Relaxed structures: Ti(0001) on Ti2N(101) (anti-rutile structure)

The metal film is strained to fit the substrate, and the learned potential PET-MAD placed it. DFT then relaxed the substrate's upper half and the film's two nearest planes, with the rest of the film rigid.

The strained film alone (60 Ti atoms), relaxed in r2SCAN+rVV10:
60
Lattice="-5.7764 4.9249 0 -11.5528 -9.8499 0 0 0 28.8551" pbc="T T F"
Ti -12.77 -1.966 16.312
Ti -8.018 -1.134 16.303
Ti -10.694 -0.087 16.342
Ti -11.438 -8.725 16.398
Ti -7.584 -3.982 16.379
Ti -10.221 -2.996 16.439
Ti -5.264 -2.193 16.369
Ti -2.133 -0.68 16.427
Ti -5.223 3.177 16.419
Ti -14.069 -7.666 16.453
Ti -11.95 -5.707 16.466
Ti -14.548 -4.704 16.455
Ti -5.012 0.428 16.549
Ti -8.085 1.599 16.515
Ti -9.381 -6.519 16.569
Ti -13.706 -3.29 18.549
Ti -3.73 -1.437 18.492
Ti -6.432 -0.565 18.503
Ti -9.099 0.366 18.546
Ti -10.811 -7.243 18.626
Ti -13.467 -6.169 18.633
Ti -8.132 -5.378 18.627
Ti -16.145 -5.199 18.612
Ti -10.903 -4.401 18.564
Ti -5.951 -3.542 18.574
Ti -8.582 -2.516 18.601
Ti -11.265 -1.511 18.605
Ti -1.489 0.686 18.622
Ti -4.143 1.72 18.64
Ti -6.829 2.597 18.572
Ti -11.32 -8.699 20.966
Ti -14.015 -7.714 20.966
Ti -9.009 -6.729 20.966
Ti -11.705 -5.744 20.966
Ti -14.4 -4.76 20.966
Ti -6.698 -4.76 20.966
Ti -9.394 -3.775 20.966
Ti -12.09 -2.789 20.966
Ti -4.388 -2.789 20.966
Ti -7.084 -1.805 20.966
Ti -9.779 -0.82 20.966
Ti -2.077 -0.82 20.966
Ti -4.773 0.165 20.966
Ti -7.469 1.15 20.966
Ti -5.158 3.12 20.966
Ti -10.678 -7.058 23.28
Ti -13.373 -6.073 23.28
Ti -16.069 -5.088 23.28
Ti -8.367 -5.088 23.28
Ti -11.063 -4.103 23.28
Ti -13.758 -3.118 23.28
Ti -6.057 -3.118 23.28
Ti -8.752 -2.133 23.28
Ti -11.448 -1.148 23.28
Ti -3.746 -1.148 23.28
Ti -6.442 -0.163 23.28
Ti -9.137 0.822 23.28
Ti -1.436 0.822 23.28
Ti -4.131 1.807 23.28
Ti -6.827 2.792 23.28

The substrate's slab alone (32 N and 64 Ti atoms), relaxed in r2SCAN+rVV10:
96
Lattice="-5.7764 4.9249 0 -11.5528 -9.8499 0 0 0 28.8551" pbc="T T F"
Ti -10.02 -6.443 5.503
Ti -12.914 -5.875 5.5
Ti -7.138 -5.875 5.5
Ti -10.02 -1.518 5.503
Ti -4.244 -1.518 5.503
Ti -7.138 -0.95 5.5
Ti -1.361 -0.95 5.5
Ti -4.244 3.407 5.503
N -11.767 -7.443 5.941
N -14.656 -4.868 5.941
N -8.88 -4.868 5.941
N -11.767 -2.518 5.941
N -5.99 -2.518 5.941
N -8.88 0.056 5.941
N -3.103 0.057 5.941
N -5.99 2.407 5.941
Ti -10.623 -8.944 6.745
Ti -10.623 -4.019 6.745
Ti -4.846 -4.019 6.745
Ti -13.51 -3.369 6.743
Ti -7.734 -3.369 6.743
Ti -4.846 0.906 6.745
Ti -7.734 1.555 6.743
Ti -1.957 1.556 6.743
Ti -11.686 -6.412 7.863
Ti -14.575 -5.902 7.863
Ti -8.798 -5.902 7.863
Ti -11.686 -1.486 7.863
Ti -5.91 -1.487 7.863
Ti -8.798 -0.977 7.863
Ti -3.022 -0.977 7.863
Ti -5.91 3.438 7.863
N -13.387 -7.395 8.602
N -16.274 -4.918 8.602
N -10.498 -4.918 8.602
N -13.387 -2.47 8.602
N -7.61 -2.47 8.602
N -10.498 0.007 8.602
N -4.722 0.007 8.602
N -7.61 2.455 8.602
Ti -12.151 -8.849 9.362
Ti -12.151 -3.924 9.362
Ti -6.374 -3.924 9.362
Ti -15.039 -3.463 9.362
Ti -9.263 -3.463 9.362
Ti -6.374 1.001 9.362
Ti -9.263 1.461 9.362
Ti -3.486 1.462 9.362
Ti -13.305 -6.406 10.425
Ti -7.529 -6.406 10.425
Ti -10.417 -5.908 10.425
Ti -7.529 -1.481 10.425
Ti -1.753 -1.481 10.425
Ti -10.417 -0.983 10.425
Ti -4.641 -0.983 10.425
Ti -4.641 3.942 10.425
N -9.198 -7.382 11.173
N -12.087 -4.931 11.172
N -6.311 -4.931 11.172
N -9.198 -2.457 11.173
N -3.422 -2.457 11.173
N -6.311 -0.007 11.172
N -0.534 -0.007 11.172
N -3.422 2.467 11.173
Ti -10.913 -8.347 11.902
Ti -13.802 -3.967 11.902
Ti -8.025 -3.967 11.902
Ti -10.913 -3.422 11.902
Ti -5.137 -3.422 11.902
Ti -8.025 0.958 11.902
Ti -2.249 0.958 11.902
Ti -5.137 1.503 11.902
Ti -14.84 -6.497 13.039
Ti -9.064 -6.497 13.039
Ti -11.952 -5.817 13.037
Ti -9.064 -1.572 13.039
Ti -3.287 -1.572 13.039
Ti -11.952 -0.892 13.037
Ti -6.175 -0.892 13.037
Ti -6.175 4.033 13.037
N -10.821 -7.329 13.834
N -13.709 -4.986 13.834
N -7.933 -4.986 13.834
N -10.821 -2.404 13.834
N -5.045 -2.404 13.834
N -7.933 -0.061 13.834
N -2.156 -0.061 13.834
N -5.045 2.521 13.834
Ti -12.586 -8.318 14.257
Ti -15.471 -3.994 14.258
Ti -9.695 -3.994 14.258
Ti -12.586 -3.393 14.257
Ti -6.809 -3.393 14.257
Ti -9.695 0.931 14.258
Ti -3.918 0.931 14.258
Ti -6.809 1.532 14.257

The strained film alone (60 Ti atoms), relaxed in r2SCAN+rVV10:
60
Lattice="-5.7764 4.9249 0 -11.5528 -9.8499 0 0 0 28.8551" pbc="T T F"
Ti -11.704 -8.757 16.666
Ti -9.394 -6.787 16.666
Ti -12.089 -5.802 16.666
Ti -14.785 -4.817 16.666
Ti -7.083 -4.817 16.666
Ti -9.779 -3.832 16.666
Ti -12.475 -2.847 16.666
Ti -4.773 -2.847 16.666
Ti -7.468 -1.862 16.666
Ti -10.164 -0.877 16.666
Ti -2.462 -0.877 16.666
Ti -5.158 0.108 16.666
Ti -7.853 1.093 16.666
Ti -2.847 2.078 16.666
Ti -5.543 3.063 16.666
Ti -11.064 -7.246 18.797
Ti -13.759 -6.261 18.797
Ti -16.455 -5.276 18.797
Ti -8.753 -5.276 18.797
Ti -11.449 -4.291 18.797
Ti -14.145 -3.306 18.797
Ti -6.443 -3.306 18.797
Ti -9.138 -2.321 18.797
Ti -11.834 -1.336 18.797
Ti -4.132 -1.336 18.797
Ti -6.828 -0.351 18.797
Ti -9.523 0.634 18.797
Ti -1.822 0.634 18.797
Ti -4.517 1.619 18.797
Ti -7.213 2.604 18.797
Ti -11.679 -8.649 21.179
Ti -9.368 -6.679 21.179
Ti -12.064 -5.694 21.179
Ti -14.76 -4.708 21.179
Ti -7.058 -4.709 21.179
Ti -9.754 -3.724 21.179
Ti -12.449 -2.739 21.179
Ti -4.747 -2.739 21.179
Ti -7.443 -1.754 21.179
Ti -10.139 -0.769 21.179
Ti -2.437 -0.769 21.179
Ti -5.132 0.216 21.179
Ti -7.828 1.201 21.179
Ti -2.822 2.186 21.179
Ti -5.518 3.171 21.179
Ti -11.037 -7.007 23.492
Ti -13.733 -6.022 23.492
Ti -16.428 -5.037 23.492
Ti -8.727 -5.037 23.492
Ti -11.422 -4.052 23.492
Ti -14.118 -3.067 23.492
Ti -6.416 -3.067 23.492
Ti -9.112 -2.082 23.492
Ti -11.807 -1.097 23.492
Ti -4.106 -1.097 23.492
Ti -6.801 -0.112 23.492
Ti -9.497 0.873 23.492
Ti -1.795 0.873 23.492
Ti -4.491 1.858 23.492
Ti -7.186 2.843 23.492
